Relaxed surfaces of MgO (Fm-3m)

Miller indices refer to the conventional cell with roughly a = 4.2 Å. A slab's termination, or an adsorbate's site, needn't be the most stable one. Unless it was free, the lattice is the bulk crystal's, which may come from another functional.

A (100) slab (7 Mg and 7 O atoms), relaxed in r2SCAN+rVV10:
14
Lattice="2.9668 0 0 0 2.9668 0 0 0 26.907" pbc="T T F"
O 1.483 1.483 7.133
Mg 0 0 7.175
O 0 0 9.259
Mg 1.483 1.483 9.252
Mg 0 0 11.355
O 1.483 1.483 11.354
O 0 0 13.453
Mg 1.483 1.483 13.453
Mg 0 0 15.552
O 1.483 1.483 15.553
O 0 0 17.648
Mg 1.483 1.483 17.655
Mg 0 0 19.732
O 1.483 1.483 19.774
